Relaxed surfaces of Sn2MgO5 (Cmcm)

Miller indices refer to the conventional cell with roughly a = 3.9 Å, b = 10.2 Å, c = 10.4 Å. A slab's termination, or an adsorbate's site, needn't be the most stable one. Unless it was free, the lattice is the bulk crystal's, which may come from another functional.

A (110) slab (6 Mg, 30 O and 12 Sn atoms), relaxed in r2SCAN:
48
Lattice="5.523 0 0 0 10.2142 0 0 0 23.9369" pbc="T T F"
O 1.416 0.624 7.199
O 1.416 4.483 7.199
O 2.145 7.661 7.467
Mg 2.393 2.554 7.726
Sn 2.85 5.784 7.893
Sn 2.85 9.537 7.893
O 3.783 1.172 8.014
O 3.783 3.935 8.014
O 4.708 6.29 8.404
O 4.708 9.032 8.404
Sn 0.052 0.655 8.709
Sn 0.052 4.453 8.709
Mg 0.476 7.661 8.997
O 0.86 2.554 9.13
O 1.612 5.867 9.491
O 1.612 9.454 9.491
O 5.305 0.603 10.785
O 5.305 4.504 10.785
Mg 0.921 2.554 11.242
O 0.497 7.661 11.222
Sn 1.386 5.797 11.532
Sn 1.386 9.524 11.532
O 2.225 1.171 11.725
O 2.225 3.936 11.725
O 3.195 6.278 12.212
O 3.195 9.043 12.212
Sn 4.034 0.69 12.405
Sn 4.034 4.417 12.405
O 4.922 2.554 12.715
Mg 4.499 7.661 12.695
O 0.115 5.71 13.152
O 0.115 9.612 13.152
O 3.808 0.76 14.446
O 3.808 4.347 14.446
O 4.56 7.661 14.807
Mg 4.944 2.554 14.94
Sn 5.368 5.762 15.228
Sn 5.368 9.56 15.228
O 0.712 1.183 15.532
O 0.712 3.925 15.532
O 1.637 6.28 15.923
O 1.637 9.042 15.923
Sn 2.57 0.677 16.044
Sn 2.57 4.43 16.044
Mg 3.027 7.661 16.211
O 3.275 2.554 16.47
O 4.004 5.731 16.738
O 4.004 9.59 16.738

A (100) slab (12 Mg, 60 O and 24 Sn atoms), relaxed in r2SCAN:
96
Lattice="10.2142 0 0 0 10.3188 0 0 0 24.1742" pbc="T T F"
O 1.173 0.478 7.003
O 3.934 0.478 7.003
O 6.28 9.841 7.003
O 9.041 9.841 7.003
O 7.661 2.245 7.097
O 0.651 2.996 7.143
O 4.456 2.996 7.143
O 5.758 7.323 7.143
O 9.563 7.323 7.143
O 2.554 8.074 7.097
Sn 5.782 1.44 7.236
Sn 9.539 1.44 7.236
Sn 0.675 8.879 7.236
Sn 4.432 8.879 7.236
Mg 2.554 1.901 7.279
Mg 7.661 8.417 7.279
O 2.554 2.825 9.138
Sn 0.662 3.75 9.053
Sn 4.445 3.75 9.053
O 6.287 4.634 9.073
O 9.034 4.634 9.073
O 1.18 5.685 9.073
O 3.927 5.685 9.073
Sn 5.769 6.569 9.053
Sn 9.552 6.569 9.053
O 7.661 7.494 9.138
O 5.855 1.96 9.181
O 9.466 1.96 9.181
Mg 7.661 3.222 9.163
Mg 2.554 7.096 9.163
O 0.748 8.359 9.181
O 4.359 8.359 9.181
O 1.173 0.54 11.11
O 3.934 0.54 11.11
Mg 2.554 1.943 11.08
O 0.617 3.165 11.054
O 4.49 3.165 11.054
O 5.724 7.153 11.054
O 9.597 7.153 11.054
Mg 7.661 8.376 11.08
O 6.28 9.779 11.11
O 9.041 9.779 11.11
Sn 5.795 1.396 11.151
Sn 9.526 1.396 11.151
O 7.661 2.334 11.18
O 2.554 7.985 11.18
Sn 0.688 8.923 11.151
Sn 4.419 8.923 11.151
O 2.554 2.826 12.995
Sn 0.688 3.763 13.023
Sn 4.419 3.763 13.023
Sn 5.795 6.555 13.023
Sn 9.526 6.555 13.023
O 7.661 7.493 12.995
O 5.724 1.994 13.12
O 9.597 1.994 13.12
Mg 7.661 3.216 13.094
O 6.28 4.62 13.065
O 9.041 4.62 13.065
O 1.173 5.699 13.065
O 3.934 5.699 13.065
Mg 2.554 7.103 13.094
O 0.617 8.325 13.12
O 4.49 8.325 13.12
Mg 2.554 1.937 15.011
O 7.661 2.335 15.036
O 0.748 3.2 14.993
O 4.359 3.2 14.993
O 5.855 7.119 14.993
O 9.466 7.119 14.993
O 2.554 7.984 15.036
Mg 7.661 8.382 15.011
O 1.18 0.526 15.102
O 3.927 0.526 15.102
Sn 5.769 1.41 15.121
Sn 9.552 1.41 15.121
Sn 0.662 8.909 15.121
Sn 4.445 8.909 15.121
O 6.287 9.793 15.102
O 9.034 9.793 15.102
Mg 7.661 3.258 16.895
Sn 0.675 3.719 16.938
Sn 4.432 3.719 16.938
Sn 5.782 6.599 16.938
Sn 9.539 6.599 16.938
Mg 2.554 7.061 16.895
O 5.758 2.163 17.031
O 9.563 2.163 17.031
O 0.651 8.155 17.031
O 4.456 8.155 17.031
O 2.554 2.915 17.078
O 7.661 7.404 17.078
O 6.28 4.681 17.171
O 9.041 4.681 17.171
O 1.173 5.637 17.171
O 3.934 5.637 17.171
